Relaxed structures from a DFT study of H2O2 adsorbed on amorphous HfO2 with 6.7 OH per nm²

They can include metastable forms and reference structures, such as a clean host or a free molecule. Learned potentials proposed many of the starting structures, and made any amorphous part.

A slab (H16Hf28O65), relaxed in r2SCAN+rVV10 with the first 49 atoms held:
109
Lattice="11.0452 0 0 -0.3012 10.8186 0 0 0 30" pbc="T T F"
H 3.936 6.808 5
O 4.146 7.473 5.655
H 0.503 1.544 6.021
H 2.618 3.776 6.006
O 1.034 0.885 6.479
O 1.971 3.436 6.627
H 6.892 8.544 6.691
O 1.544 9.102 6.869
O 9.528 8.735 7.066
Hf 3.057 7.979 7.209
H 4.377 10.627 7.22
O 2.018 6.307 7.3
O 4.565 9.685 7.311
O 6.901 8.257 7.61
Hf -0.088 9.996 7.559
O 10.165 4.413 7.75
Hf 2.333 1.742 7.914
O 4.261 1.958 7.916
Hf 1.026 4.792 7.981
H 6.879 6.044 7.958
O 9.872 0.572 8.287
O 6.962 5.309 8.578
O 7.571 2.533 8.751
Hf 8.725 8.243 8.782
O 1.72 0.124 8.932
Hf 5.617 9.168 9.042
O 1.548 3.061 9.13
Hf 8.717 4.309 9.109
O 3.958 7.954 9.117
Hf 5.618 2.347 9.356
O 9.403 6.454 9.389
O 10.53 9.066 9.431
O 5.564 0.263 9.567
Hf 8.797 1.012 9.78
O 7.66 9.826 9.836
O 0.983 5.385 9.872
O 5.046 4.194 9.951
O 6.887 7.56 9.973
O 9.74 2.813 10.215
Hf 6.206 5.764 10.69
O 1.466 8.172 10.661
Hf 0.733 10.249 10.7
Hf -0.152 6.857 10.828
Hf 0.517 3.438 10.92
O 7.726 4.499 10.956
O 4.279 2.079 11.061
O 6.846 1.814 11.203
Hf 3.387 7.977 11.179
O 5.192 9.052 11.168
O 9.965 0.165 11.258
O 0.986 1.481 11.335
O 4.178 6.118 11.329
Hf 5.156 0.296 11.634
O 10.292 5.043 11.605
O 2.802 10.179 11.551
Hf 4.02 3.997 11.756
O 9.418 8.109 11.784
Hf 7.388 8.685 11.755
O 2.084 3.87 12.152
O 6.796 6.869 12.49
O 6.686 10.456 12.493
Hf 7.482 3.131 12.592
O 5.776 4.263 12.575
O 0.462 9.915 12.729
O 0.398 6.877 12.914
Hf 10.791 1.069 12.985
O 8.861 1.732 13.239
O -0.074 3.158 13.225
O 3.02 8.118 13.245
O 4.431 0.188 13.528
Hf 10.215 5.163 13.592
Hf 10.161 8.613 13.742
H 5.727 5.011 13.775
O 7.961 8.79 13.842
Hf 2.259 10.105 13.759
O 8.282 4.641 13.871
O 3.172 5.206 13.985
Hf 7.916 0.146 14.136
O 1.574 1.235 14.069
O 6.574 1.899 14.092
Hf 1.851 3.333 14.151
O 3.897 2.88 14.268
Hf 1.916 6.821 14.367
O 9.637 10.539 14.392
Hf 7.4 6.771 14.478
O 9.461 6.859 14.587
O 5.78 5.442 14.709
O 0.74 5.05 14.819
O 1 8.633 14.863
Hf 4.947 1.353 15.093
H 8.004 4.134 15.477
Hf 4.2 4.683 15.715
O 3.122 10.715 15.711
O 6.235 10.722 15.682
O 6.415 7.936 15.811
H 6.14 9.761 15.899
O 2.4 3.587 16.238
O 2.963 6.438 16.169
H 5.835 7.487 16.438
O 5.19 2.903 16.536
O 7.909 4.213 16.464
H 2.519 10.766 16.458
O 7.695 5.654 16.556
H 1.725 4.134 16.656
H 6.079 3.152 16.836
H 6.75 5.658 16.936
H 3.183 6.965 16.94
O 5.222 5.576 17.325
H 5.181 5.211 18.212

A slab (H16Hf28O65), relaxed in r2SCAN+rVV10 with the first 49 atoms held:
109
Lattice="11.0452 0 0 -0.3012 10.8186 0 0 0 30" pbc="T T F"
H 3.936 6.808 5
O 4.146 7.473 5.655
H 0.503 1.544 6.021
H 2.618 3.776 6.006
O 1.034 0.885 6.479
O 1.971 3.436 6.627
H 6.892 8.544 6.691
O 1.544 9.102 6.869
O 9.528 8.735 7.066
Hf 3.057 7.979 7.209
H 4.377 10.627 7.22
O 2.018 6.307 7.3
O 4.565 9.685 7.311
O 6.901 8.257 7.61
Hf -0.088 9.996 7.559
O 10.165 4.413 7.75
Hf 2.333 1.742 7.914
O 4.261 1.958 7.916
Hf 1.026 4.792 7.981
H 6.879 6.044 7.958
O 9.872 0.572 8.287
O 6.962 5.309 8.578
O 7.571 2.533 8.751
Hf 8.725 8.243 8.782
O 1.72 0.124 8.932
Hf 5.617 9.168 9.042
O 1.548 3.061 9.13
Hf 8.717 4.309 9.109
O 3.958 7.954 9.117
Hf 5.618 2.347 9.356
O 9.403 6.454 9.389
O 10.53 9.066 9.431
O 5.564 0.263 9.567
Hf 8.797 1.012 9.78
O 7.66 9.826 9.836
O 0.983 5.385 9.872
O 5.046 4.194 9.951
O 6.887 7.56 9.973
O 9.74 2.813 10.215
Hf 6.206 5.764 10.69
O 1.466 8.172 10.661
Hf 0.733 10.249 10.7
Hf -0.152 6.857 10.828
Hf 0.517 3.438 10.92
O 7.726 4.499 10.956
O 4.279 2.079 11.061
O 6.846 1.814 11.203
Hf 3.387 7.977 11.179
O 5.192 9.052 11.168
O 9.959 0.172 11.262
O 0.989 1.484 11.342
O 4.174 6.124 11.342
Hf 5.165 0.301 11.641
O 10.286 5.045 11.588
O 2.787 10.169 11.565
Hf 4.035 3.978 11.8
O 9.414 8.104 11.79
Hf 7.392 8.687 11.752
O 2.077 3.952 12.151
O 6.765 6.877 12.449
O 6.706 10.455 12.489
Hf 7.482 3.142 12.589
O 5.797 4.297 12.591
O 0.443 9.916 12.729
O 0.405 6.873 12.915
Hf 10.774 1.068 12.986
O -0.073 3.16 13.202
O 8.853 1.74 13.279
O 3.09 8.104 13.304
O 4.451 0.095 13.536
Hf 10.231 5.16 13.57
Hf 10.148 8.613 13.745
O 8.278 4.729 13.801
Hf 2.233 10.114 13.777
H 5.752 4.897 13.925
O 7.971 8.756 13.867
O 6.534 1.902 14.013
Hf 7.888 0.15 14.149
O 1.553 1.235 14.066
O 3.881 2.861 14.053
Hf 1.863 3.331 14.125
O 3.214 5.266 14.058
H 4.609 7.979 14.096
Hf 7.432 6.647 14.384
Hf 1.897 6.796 14.406
O 9.615 10.538 14.398
O 9.484 6.841 14.602
O 5.492 8.108 14.551
O 0.742 5.035 14.817
O 5.859 5.314 14.853
O 1.002 8.649 14.851
Hf 4.894 1.408 15.011
O 6.504 0.035 15.717
O 3.076 10.801 15.698
Hf 4.17 4.765 15.866
O 5.105 8.398 15.926
H 5.837 9.968 15.954
O 2.393 3.545 16.197
O 2.797 6.428 16.27
H 2.766 0.117 16.427
O 7.205 7.074 16.405
H 5.858 7.878 16.368
O 5.003 2.859 16.527
H 1.7 4.079 16.605
H 7.944 7.469 16.873
H 3.108 7.015 16.964
H 5.537 2.97 17.317
H 5.873 5.944 17.44
O 5.006 5.519 17.484

A slab (H16Hf28O65), relaxed in r2SCAN+rVV10 with the first 49 atoms held:
109
Lattice="11.0452 0 0 -0.3012 10.8186 0 0 0 30" pbc="T T F"
H 3.936 6.808 5
O 4.146 7.473 5.655
H 0.503 1.544 6.021
H 2.618 3.776 6.006
O 1.034 0.885 6.479
O 1.971 3.436 6.627
H 6.892 8.544 6.691
O 1.544 9.102 6.869
O 9.528 8.735 7.066
Hf 3.057 7.979 7.209
H 4.377 10.627 7.22
O 2.018 6.307 7.3
O 4.565 9.685 7.311
O 6.901 8.257 7.61
Hf -0.088 9.996 7.559
O 10.165 4.413 7.75
Hf 2.333 1.742 7.914
O 4.261 1.958 7.916
Hf 1.026 4.792 7.981
H 6.879 6.044 7.958
O 9.872 0.572 8.287
O 6.962 5.309 8.578
O 7.571 2.533 8.751
Hf 8.725 8.243 8.782
O 1.72 0.124 8.932
Hf 5.617 9.168 9.042
O 1.548 3.061 9.13
Hf 8.717 4.309 9.109
O 3.958 7.954 9.117
Hf 5.618 2.347 9.356
O 9.403 6.454 9.389
O 10.53 9.066 9.431
O 5.564 0.263 9.567
Hf 8.797 1.012 9.78
O 7.66 9.826 9.836
O 0.983 5.385 9.872
O 5.046 4.194 9.951
O 6.887 7.56 9.973
O 9.74 2.813 10.215
Hf 6.206 5.764 10.69
O 1.466 8.172 10.661
Hf 0.733 10.249 10.7
Hf -0.152 6.857 10.828
Hf 0.517 3.438 10.92
O 7.726 4.499 10.956
O 4.279 2.079 11.061
O 6.846 1.814 11.203
Hf 3.387 7.977 11.179
O 5.192 9.052 11.168
O 9.963 0.172 11.243
O 0.996 1.481 11.33
O 4.174 6.114 11.336
O 2.796 10.173 11.544
Hf 5.177 0.298 11.637
O 10.291 5.043 11.58
Hf 4.029 3.992 11.772
O 9.401 8.093 11.803
Hf 7.397 8.702 11.753
O 2.084 3.91 12.164
O 6.738 6.881 12.457
O 6.692 10.451 12.549
Hf 7.475 3.107 12.619
O 5.776 4.253 12.613
O 0.447 9.893 12.727
O 0.394 6.871 12.926
Hf 10.767 1.072 12.96
O -0.084 3.153 13.192
O 8.834 1.711 13.296
O 3.002 8.126 13.253
O 4.401 0.189 13.51
Hf 10.226 5.139 13.56
Hf 2.238 10.096 13.737
O 8.273 4.679 13.799
Hf 10.145 8.597 13.817
H 5.772 4.882 13.91
O 7.927 8.731 13.853
O 3.196 5.263 14.038
O 1.547 1.241 14.075
O 6.552 1.875 14.112
Hf 1.846 3.329 14.145
Hf 7.908 0.097 14.234
O 3.884 2.914 14.212
Hf 7.438 6.641 14.338
O 9.638 10.554 14.307
Hf 1.907 6.817 14.377
O 9.451 6.781 14.57
O 0.735 5.033 14.815
O 5.863 5.337 14.832
O 0.983 8.646 14.896
Hf 4.878 1.385 15.048
O 3.098 10.705 15.697
O 6.078 10.753 15.714
Hf 4.164 4.737 15.803
H 5.846 9.876 16.046
O 6.813 7.577 16.056
O 2.361 3.589 16.23
O 2.912 6.478 16.203
O 9.6 8.898 16.246
H 7.71 8.806 16.41
O 8.337 9.616 16.416
H 10.232 9.618 16.4
H 2.489 10.78 16.436
O 5.013 2.865 16.579
H 1.674 4.152 16.605
H 6.226 7.087 16.656
H 3.097 6.944 17.021
H 5.493 2.854 17.408
O 4.944 5.618 17.468
H 5.64 5.218 17.992

A slab (H16Hf28O65), relaxed in r2SCAN+rVV10 with the first 49 atoms held:
109
Lattice="11.0452 0 0 -0.3012 10.8186 0 0 0 30" pbc="T T F"
H 3.936 6.808 5
O 4.146 7.473 5.655
H 0.503 1.544 6.021
H 2.618 3.776 6.006
O 1.034 0.885 6.479
O 1.971 3.436 6.627
H 6.892 8.544 6.691
O 1.544 9.102 6.869
O 9.528 8.735 7.066
Hf 3.057 7.979 7.209
H 4.377 10.627 7.22
O 2.018 6.307 7.3
O 4.565 9.685 7.311
O 6.901 8.257 7.61
Hf -0.088 9.996 7.559
O 10.165 4.413 7.75
Hf 2.333 1.742 7.914
O 4.261 1.958 7.916
Hf 1.026 4.792 7.981
H 6.879 6.044 7.958
O 9.872 0.572 8.287
O 6.962 5.309 8.578
O 7.571 2.533 8.751
Hf 8.725 8.243 8.782
O 1.72 0.124 8.932
Hf 5.617 9.168 9.042
O 1.548 3.061 9.13
Hf 8.717 4.309 9.109
O 3.958 7.954 9.117
Hf 5.618 2.347 9.356
O 9.403 6.454 9.389
O 10.53 9.066 9.431
O 5.564 0.263 9.567
Hf 8.797 1.012 9.78
O 7.66 9.826 9.836
O 0.983 5.385 9.872
O 5.046 4.194 9.951
O 6.887 7.56 9.973
O 9.74 2.813 10.215
Hf 6.206 5.764 10.69
O 1.466 8.172 10.661
Hf 0.733 10.249 10.7
Hf -0.152 6.857 10.828
Hf 0.517 3.438 10.92
O 7.726 4.499 10.956
O 4.279 2.079 11.061
O 6.846 1.814 11.203
Hf 3.387 7.977 11.179
O 5.192 9.052 11.168
O 9.956 0.171 11.263
O 0.983 1.481 11.339
O 4.167 6.118 11.332
Hf 5.172 0.303 11.644
O 10.29 5.04 11.591
O 2.79 10.166 11.567
Hf 4.024 3.995 11.772
O 9.412 8.102 11.794
Hf 7.389 8.678 11.759
O 2.08 3.893 12.153
O 6.754 6.87 12.454
O 6.706 10.447 12.498
Hf 7.483 3.134 12.597
O 5.782 4.268 12.582
O 0.445 9.915 12.728
O 0.415 6.868 12.902
Hf 10.777 1.066 12.987
O -0.073 3.159 13.227
O 8.855 1.734 13.276
O 3.102 8.099 13.298
O 4.439 0.132 13.534
Hf 10.23 5.159 13.574
O 8.275 4.727 13.8
Hf 10.154 8.607 13.752
Hf 2.235 10.122 13.771
H 5.767 4.88 13.878
O 7.969 8.746 13.882
O 6.538 1.89 14.024
O 3.187 5.216 14.007
O 1.569 1.231 14.063
Hf 1.86 3.337 14.147
Hf 7.897 0.142 14.156
O 3.893 2.881 14.213
H 4.596 8.002 14.152
Hf 7.44 6.658 14.406
Hf 1.91 6.793 14.388
O 9.622 10.534 14.393
O 9.494 6.836 14.585
O 5.486 8.133 14.585
O 0.746 5.058 14.829
O 5.859 5.296 14.812
O 1.012 8.638 14.842
Hf 4.923 1.37 15.061
O 6.53 0.014 15.733
O 3.095 10.752 15.705
Hf 4.192 4.692 15.791
O 5.172 8.403 15.986
H 5.882 9.94 15.987
O 2.366 3.595 16.226
O 2.985 6.509 16.189
O 7.149 7.023 16.412
H 5.998 7.843 16.361
H 2.802 0.013 16.456
O 5.044 2.829 16.557
H 1.685 4.141 16.637
H 3.487 7.244 16.567
H 6.734 6.295 16.91
H 5.492 2.989 17.391
O 5.059 5.315 17.512
H 4.702 5.944 18.139

A slab (H16Hf28O65), relaxed in r2SCAN+rVV10 with the first 49 atoms held:
109
Lattice="11.0452 0 0 -0.3012 10.8186 0 0 0 30" pbc="T T F"
H 3.936 6.808 5
O 4.146 7.473 5.655
H 0.503 1.544 6.021
H 2.618 3.776 6.006
O 1.034 0.885 6.479
O 1.971 3.436 6.627
H 6.892 8.544 6.691
O 1.544 9.102 6.869
O 9.528 8.735 7.066
Hf 3.057 7.979 7.209
H 4.377 10.627 7.22
O 2.018 6.307 7.3
O 4.565 9.685 7.311
O 6.901 8.257 7.61
Hf -0.088 9.996 7.559
O 10.165 4.413 7.75
Hf 2.333 1.742 7.914
O 4.261 1.958 7.916
Hf 1.026 4.792 7.981
H 6.879 6.044 7.958
O 9.872 0.572 8.287
O 6.962 5.309 8.578
O 7.571 2.533 8.751
Hf 8.725 8.243 8.782
O 1.72 0.124 8.932
Hf 5.617 9.168 9.042
O 1.548 3.061 9.13
Hf 8.717 4.309 9.109
O 3.958 7.954 9.117
Hf 5.618 2.347 9.356
O 9.403 6.454 9.389
O 10.53 9.066 9.431
O 5.564 0.263 9.567
Hf 8.797 1.012 9.78
O 7.66 9.826 9.836
O 0.983 5.385 9.872
O 5.046 4.194 9.951
O 6.887 7.56 9.973
O 9.74 2.813 10.215
Hf 6.206 5.764 10.69
O 1.466 8.172 10.661
Hf 0.733 10.249 10.7
Hf -0.152 6.857 10.828
Hf 0.517 3.438 10.92
O 7.726 4.499 10.956
O 4.279 2.079 11.061
O 6.846 1.814 11.203
Hf 3.387 7.977 11.179
O 5.192 9.052 11.168
O 9.953 0.16 11.263
O 0.979 1.476 11.334
O 4.172 6.112 11.329
O 2.797 10.175 11.547
Hf 5.16 0.3 11.636
O 10.297 5.039 11.593
Hf 7.386 8.699 11.746
Hf 4.023 4.006 11.757
O 9.406 8.09 11.789
O 2.09 3.861 12.162
O 6.731 6.888 12.47
O 6.695 10.459 12.493
Hf 7.471 3.117 12.621
O 5.761 4.233 12.614
O 0.448 9.904 12.728
O 0.387 6.87 12.919
Hf 10.784 1.063 12.979
O -0.074 3.153 13.215
O 3.019 8.102 13.243
O 8.857 1.72 13.262
O 4.439 0.142 13.526
Hf 10.216 5.151 13.578
O 8.273 4.696 13.8
Hf 10.16 8.591 13.753
O 7.953 8.771 13.836
Hf 2.255 10.082 13.763
H 5.786 4.86 13.929
O 3.191 5.179 14.024
O 1.562 1.217 14.068
O 6.557 1.856 14.098
Hf 7.914 0.127 14.152
Hf 1.851 3.329 14.159
O 3.881 2.841 14.35
Hf 7.413 6.69 14.378
Hf 1.929 6.799 14.378
O 9.647 10.529 14.418
O 9.454 6.834 14.613
O 0.741 5.045 14.815
O 5.871 5.301 14.848
O 0.988 8.615 14.857
Hf 4.921 1.296 15.104
O 3.084 10.698 15.701
O 6.239 10.684 15.709
Hf 4.189 4.655 15.813
O 6.625 7.65 15.943
H 0.257 0.648 15.997
H 6.156 9.757 16.007
O 2.955 6.442 16.168
O 2.303 3.598 16.284
H 2.723 0.104 16.384
H 6.049 7.152 16.543
O 5.001 2.777 16.638
H 1.631 4.212 16.61
O 0.18 1.263 16.747
H 3.139 6.909 16.988
H 1.867 2.065 17.055
O 1.508 1.189 17.331
H 5.401 2.773 17.509
O 4.913 5.512 17.49
H 5.628 5.187 18.038
